Relaxed structures from a DFT study of atomic Cl adsorbed on fluorinated rutile GeO2(110), with 5.6 terminal F and 5.6 bridging F per nm²

They can include metastable forms and reference structures, such as a clean host or a free molecule. Learned potentials proposed many of the starting structures, and made any amorphous part.

A slab (ClF24Ge48O84, net moment 1 μB), relaxed in r2SCAN+rVV10 with the first 78 atoms held:
157
Lattice="10.6193 0 0 3.3333 10.0826 0 0 0 30" pbc="T T F"
F 0.001 0 5
F 2.326 1.68 5
F 4.652 3.361 5
F 6.977 5.042 5
F 9.302 6.722 5
F 11.627 8.402 5
F 6.473 0.841 5.663
F 8.798 2.521 5.663
F 11.123 4.201 5.662
F 2.83 5.882 5.662
F 5.155 7.562 5.662
F 7.481 9.243 5.663
Ge 0 0.001 6.717
Ge 2.326 1.681 6.717
Ge 4.651 3.361 6.717
Ge 6.977 5.042 6.717
Ge 9.302 6.722 6.717
Ge 11.627 8.403 6.717
O 8.725 0.173 6.83
O 4.22 1.508 6.831
O 11.05 1.853 6.83
O 6.546 3.189 6.831
O 2.756 3.534 6.83
O 8.871 4.869 6.831
O 5.082 5.214 6.83
O 11.197 6.55 6.83
O 7.407 6.895 6.83
O 2.903 8.23 6.83
O 9.733 8.575 6.83
O 5.228 9.91 6.83
Ge 5.31 0.001 6.934
Ge 7.635 1.681 6.933
Ge 9.961 3.361 6.933
Ge 1.667 5.042 6.933
Ge 3.992 6.722 6.933
Ge 6.318 8.403 6.933
O 6.473 0.841 8.081
O 8.798 2.521 8.082
O 11.123 4.201 8.081
O 2.829 5.882 8.081
O 5.155 7.562 8.081
O 7.48 9.243 8.081
O 0.001 0 8.687
O 2.326 1.681 8.687
O 4.651 3.361 8.687
O 6.977 5.042 8.687
O 9.302 6.722 8.687
O 11.628 8.402 8.687
Ge 1.163 0.841 9.883
Ge 3.489 2.521 9.883
Ge 5.814 4.201 9.883
Ge 8.139 5.882 9.883
Ge 10.465 7.562 9.883
Ge 12.79 9.243 9.883
O 8.341 0.704 9.957
Ge 6.473 0.841 10.008
O 4.604 0.977 9.957
O 10.666 2.385 9.957
Ge 8.798 2.521 10.009
O 6.93 2.657 9.957
O 2.373 4.065 9.957
Ge 11.123 4.201 10.009
O 9.255 4.338 9.958
O 4.698 5.745 9.957
Ge 2.83 5.882 10.008
O 11.581 6.018 9.957
O 7.023 7.426 9.957
Ge 5.155 7.562 10.008
O 3.287 7.699 9.958
O 9.349 9.106 9.957
Ge 7.481 9.243 10.008
O 5.612 9.379 9.957
O 0 0.001 11.112
O 2.326 1.681 11.112
O 4.651 3.361 11.112
O 6.976 5.042 11.112
O 9.302 6.722 11.112
O 11.627 8.403 11.112
O 6.472 0.841 11.884
O 8.798 2.521 11.885
O 11.123 4.202 11.885
O 2.829 5.883 11.884
O 5.155 7.563 11.885
O 7.48 9.243 11.885
Ge 0 0.001 12.988
O 8.751 0.137 13.039
O 4.194 1.545 13.039
Ge 2.326 1.681 12.989
O 11.077 1.817 13.039
O 6.519 3.225 13.04
Ge 4.65 3.361 12.989
O 2.782 3.498 13.037
O 8.845 4.906 13.04
Ge 6.976 5.042 12.988
O 5.108 5.178 13.038
O 11.17 6.586 13.04
Ge 9.302 6.723 12.988
O 7.433 6.859 13.038
O 2.876 8.267 13.04
Ge 11.627 8.403 12.988
O 9.759 8.539 13.038
O 5.202 9.947 13.04
Ge 5.31 0.001 13.112
Ge 7.635 1.681 13.112
Ge 9.96 3.361 13.113
Ge 1.667 5.042 13.111
Ge 3.993 6.723 13.111
Ge 6.318 8.403 13.113
O 6.473 0.84 14.308
O 8.799 2.52 14.307
O 11.125 4.201 14.308
O 2.83 5.881 14.307
O 5.155 7.562 14.309
O 7.481 9.243 14.308
O 0 0.002 14.914
O 2.325 1.685 14.915
O 4.647 3.364 14.913
O 6.973 5.045 14.913
O 9.301 6.724 14.914
O 11.627 8.404 14.914
Ge 1.163 0.842 16.062
Ge 3.488 2.522 16.067
Ge 5.814 4.201 16.06
Ge 8.138 5.883 16.061
Ge 10.463 7.564 16.061
Ge 12.789 9.245 16.062
O 8.367 0.669 16.166
O 4.577 1.014 16.164
O 10.692 2.351 16.168
O 6.905 2.694 16.16
O 2.399 4.032 16.175
O 9.226 4.375 16.16
O 4.72 5.71 16.17
O 11.555 6.057 16.161
O 7.049 7.391 16.167
O 3.259 7.735 16.166
O 9.374 9.072 16.166
O 5.585 9.415 16.164
Ge 6.472 0.842 16.277
Ge 8.797 2.522 16.277
Ge 11.121 4.204 16.275
Ge 2.828 5.883 16.271
Ge 5.154 7.564 16.278
Ge 7.48 9.244 16.278
F 0 0.001 17.332
F 2.323 1.678 17.332
F 4.663 3.36 17.326
F 6.976 5.042 17.33
F 9.303 6.723 17.331
F 11.626 8.403 17.332
F 6.472 0.843 17.994
F 8.796 2.525 17.993
F 11.11 4.219 17.992
F 2.817 5.896 17.998
F 5.151 7.564 17.995
F 7.479 9.244 17.994
Cl 2.977 3.899 19.944

A slab (ClF24Ge48O84, net moment 1 μB), relaxed in r2SCAN+rVV10 with the first 78 atoms held:
157
Lattice="10.6193 0 0 3.3333 10.0826 0 0 0 30" pbc="T T F"
F 0.001 0 5
F 2.326 1.68 5
F 4.652 3.361 5
F 6.977 5.042 5
F 9.302 6.722 5
F 11.627 8.402 5
F 6.473 0.841 5.663
F 8.798 2.521 5.663
F 11.123 4.201 5.662
F 2.83 5.882 5.662
F 5.155 7.562 5.662
F 7.481 9.243 5.663
Ge 0 0.001 6.717
Ge 2.326 1.681 6.717
Ge 4.651 3.361 6.717
Ge 6.977 5.042 6.717
Ge 9.302 6.722 6.717
Ge 11.627 8.403 6.717
O 8.725 0.173 6.83
O 4.22 1.508 6.831
O 11.05 1.853 6.83
O 6.546 3.189 6.831
O 2.756 3.534 6.83
O 8.871 4.869 6.831
O 5.082 5.214 6.83
O 11.197 6.55 6.83
O 7.407 6.895 6.83
O 2.903 8.23 6.83
O 9.733 8.575 6.83
O 5.228 9.91 6.83
Ge 5.31 0.001 6.934
Ge 7.635 1.681 6.933
Ge 9.961 3.361 6.933
Ge 1.667 5.042 6.933
Ge 3.992 6.722 6.933
Ge 6.318 8.403 6.933
O 6.473 0.841 8.081
O 8.798 2.521 8.082
O 11.123 4.201 8.081
O 2.829 5.882 8.081
O 5.155 7.562 8.081
O 7.48 9.243 8.081
O 0.001 0 8.687
O 2.326 1.681 8.687
O 4.651 3.361 8.687
O 6.977 5.042 8.687
O 9.302 6.722 8.687
O 11.628 8.402 8.687
Ge 1.163 0.841 9.883
Ge 3.489 2.521 9.883
Ge 5.814 4.201 9.883
Ge 8.139 5.882 9.883
Ge 10.465 7.562 9.883
Ge 12.79 9.243 9.883
O 8.341 0.704 9.957
Ge 6.473 0.841 10.008
O 4.604 0.977 9.957
O 10.666 2.385 9.957
Ge 8.798 2.521 10.009
O 6.93 2.657 9.957
O 2.373 4.065 9.957
Ge 11.123 4.201 10.009
O 9.255 4.338 9.958
O 4.698 5.745 9.957
Ge 2.83 5.882 10.008
O 11.581 6.018 9.957
O 7.023 7.426 9.957
Ge 5.155 7.562 10.008
O 3.287 7.699 9.958
O 9.349 9.106 9.957
Ge 7.481 9.243 10.008
O 5.612 9.379 9.957
O 0 0.001 11.112
O 2.326 1.681 11.112
O 4.651 3.361 11.112
O 6.976 5.042 11.112
O 9.302 6.722 11.112
O 11.627 8.403 11.112
O 6.472 0.841 11.884
O 8.798 2.522 11.885
O 11.123 4.202 11.885
O 2.829 5.882 11.885
O 5.155 7.562 11.885
O 7.48 9.243 11.885
Ge 0 0.001 12.989
O 8.751 0.138 13.037
O 4.194 1.544 13.04
Ge 2.325 1.681 12.988
O 11.076 1.817 13.039
O 6.519 3.225 13.04
Ge 4.651 3.361 12.988
O 2.783 3.497 13.039
O 8.845 4.906 13.04
Ge 6.976 5.042 12.988
O 5.108 5.178 13.039
O 11.17 6.586 13.04
Ge 9.302 6.723 12.988
O 7.434 6.859 13.038
O 2.876 8.267 13.039
Ge 11.627 8.403 12.988
O 9.759 8.539 13.038
O 5.202 9.947 13.04
Ge 5.309 0 13.111
Ge 7.635 1.681 13.111
Ge 9.961 3.361 13.112
Ge 1.667 5.042 13.112
Ge 3.992 6.723 13.112
Ge 6.317 8.403 13.113
O 6.473 0.84 14.307
O 8.798 2.519 14.308
O 11.124 4.2 14.307
O 2.83 5.882 14.308
O 5.155 7.562 14.308
O 7.481 9.243 14.308
O 10.616 0.002 14.915
O 2.325 1.681 14.915
O 4.65 3.362 14.914
O 6.975 5.043 14.914
O 9.3 6.726 14.913
O 11.626 8.407 14.912
Ge 1.161 0.841 16.062
Ge 3.487 2.522 16.062
Ge 5.812 4.203 16.061
Ge 8.139 5.883 16.061
Ge 10.465 7.562 16.059
Ge 12.789 9.243 16.067
O 8.364 0.669 16.175
O 4.579 1.015 16.166
O 10.69 2.35 16.168
O 6.901 2.693 16.161
O 2.398 4.029 16.166
O 9.228 4.377 16.16
O 4.723 5.71 16.166
O 11.554 6.053 16.16
O 7.049 7.391 16.167
O 3.26 7.736 16.164
O 9.375 9.074 16.17
O 5.586 9.416 16.164
Ge 6.472 0.842 16.271
Ge 8.797 2.524 16.275
Ge 11.123 4.203 16.277
Ge 2.828 5.883 16.277
Ge 5.154 7.564 16.278
Ge 7.48 9.243 16.278
F 0.004 0.002 17.331
F 2.326 1.681 17.332
F 4.651 3.362 17.332
F 6.976 5.041 17.331
F 9.302 6.723 17.33
F 11.624 8.391 17.325
F 6.464 0.856 17.998
F 8.786 2.539 17.992
F 11.12 4.205 17.993
F 2.827 5.883 17.994
F 5.154 7.564 17.994
F 7.48 9.247 17.995
Cl 8.32 0.078 19.939

A slab (ClF24Ge48O84, net moment 1 μB), relaxed in r2SCAN+rVV10 with the first 78 atoms held:
157
Lattice="10.6193 0 0 3.3333 10.0826 0 0 0 30" pbc="T T F"
F 0 0 5
F 2.33 1.68 5
F 4.65 3.36 5
F 6.98 5.04 5
F 9.3 6.72 5
F 11.63 8.4 5
F 6.47 0.84 5.66
F 8.8 2.52 5.66
F 11.12 4.2 5.66
F 2.83 5.88 5.66
F 5.16 7.56 5.66
F 7.48 9.24 5.66
Ge 0 0 6.72
Ge 2.33 1.68 6.72
Ge 4.65 3.36 6.72
Ge 6.98 5.04 6.72
Ge 9.3 6.72 6.72
Ge 11.63 8.4 6.72
O 8.72 0.17 6.83
O 4.22 1.51 6.83
O 11.05 1.85 6.83
O 6.55 3.19 6.83
O 2.76 3.53 6.83
O 8.87 4.87 6.83
O 5.08 5.21 6.83
O 11.2 6.55 6.83
O 7.41 6.9 6.83
O 2.9 8.23 6.83
O 9.73 8.57 6.83
O 5.23 9.91 6.83
Ge 5.31 0 6.93
Ge 7.64 1.68 6.93
Ge 9.96 3.36 6.93
Ge 1.67 5.04 6.93
Ge 3.99 6.72 6.93
Ge 6.32 8.4 6.93
O 6.47 0.84 8.08
O 8.8 2.52 8.08
O 11.12 4.2 8.08
O 2.83 5.88 8.08
O 5.16 7.56 8.08
O 7.48 9.24 8.08
O 0 0 8.69
O 2.33 1.68 8.69
O 4.65 3.36 8.69
O 6.98 5.04 8.69
O 9.3 6.72 8.69
O 11.63 8.4 8.69
Ge 1.16 0.84 9.88
Ge 3.49 2.52 9.88
Ge 5.81 4.2 9.88
Ge 8.14 5.88 9.88
Ge 10.46 7.56 9.88
Ge 12.79 9.24 9.88
O 8.34 0.7 9.96
Ge 6.47 0.84 10.01
O 4.6 0.98 9.96
O 10.67 2.38 9.96
Ge 8.8 2.52 10.01
O 6.93 2.66 9.96
O 2.37 4.07 9.96
Ge 11.12 4.2 10.01
O 9.26 4.34 9.96
O 4.7 5.74 9.96
Ge 2.83 5.88 10.01
O 11.58 6.02 9.96
O 7.02 7.43 9.96
Ge 5.16 7.56 10.01
O 3.29 7.7 9.96
O 9.35 9.11 9.96
Ge 7.48 9.24 10.01
O 5.61 9.38 9.96
O 0 0 11.11
O 2.33 1.68 11.11
O 4.65 3.36 11.11
O 6.98 5.04 11.11
O 9.3 6.72 11.11
O 11.63 8.4 11.11
O 6.472 0.841 11.885
O 8.799 2.521 11.884
O 11.123 4.2 11.885
O 2.83 5.882 11.885
O 5.156 7.561 11.885
O 7.481 9.243 11.885
Ge 0.001 0 12.985
O 8.752 0.136 13.037
O 4.195 1.544 13.041
Ge 2.327 1.681 12.985
O 11.078 1.817 13.037
O 6.52 3.224 13.038
Ge 4.652 3.361 12.988
O 2.784 3.497 13.038
O 8.846 4.905 13.04
Ge 6.977 5.041 12.986
O 5.109 5.178 13.036
O 11.17 6.585 13.039
Ge 9.302 6.722 12.987
O 7.434 6.858 13.037
O 2.877 8.266 13.039
Ge 11.628 8.402 12.985
O 9.759 8.538 13.036
O 5.203 9.946 13.039
Ge 5.311 0 13.114
Ge 7.636 1.68 13.112
Ge 9.962 3.361 13.113
Ge 1.667 5.041 13.112
Ge 3.993 6.722 13.111
Ge 6.319 8.402 13.112
O 6.474 0.84 14.308
O 8.799 2.52 14.307
O 11.126 4.2 14.307
O 2.832 5.881 14.308
O 5.157 7.561 14.307
O 7.481 9.241 14.309
O 0 0.002 14.912
O 2.326 1.682 14.913
O 4.651 3.365 14.914
O 6.973 5.044 14.912
O 9.299 6.725 14.912
O 11.626 8.404 14.912
Ge 1.163 0.842 16.06
Ge 3.489 2.522 16.061
Ge 5.814 4.202 16.066
Ge 8.139 5.881 16.059
Ge 10.464 7.563 16.06
Ge 12.789 9.244 16.059
O 8.367 0.669 16.165
O 4.578 1.013 16.163
O 10.693 2.349 16.165
O 6.904 2.694 16.164
O 2.399 4.031 16.168
O 9.231 4.374 16.159
O 4.725 5.712 16.175
O 11.553 6.055 16.159
O 7.046 7.39 16.171
O 3.262 7.737 16.16
O 9.375 9.071 16.167
O 5.585 9.415 16.166
Ge 6.472 0.842 16.278
Ge 8.798 2.522 16.277
Ge 11.123 4.202 16.277
Ge 2.827 5.884 16.274
Ge 5.154 7.563 16.271
Ge 7.481 9.244 16.278
F 0 0 17.33
F 2.326 1.681 17.331
F 4.65 3.358 17.331
F 6.989 5.04 17.325
F 9.302 6.722 17.329
F 11.629 8.403 17.33
F 6.472 0.842 17.994
F 8.798 2.524 17.994
F 11.121 4.205 17.993
F 2.817 5.9 17.991
F 5.141 7.576 17.997
F 7.477 9.245 17.995
Cl 5.293 5.571 19.942
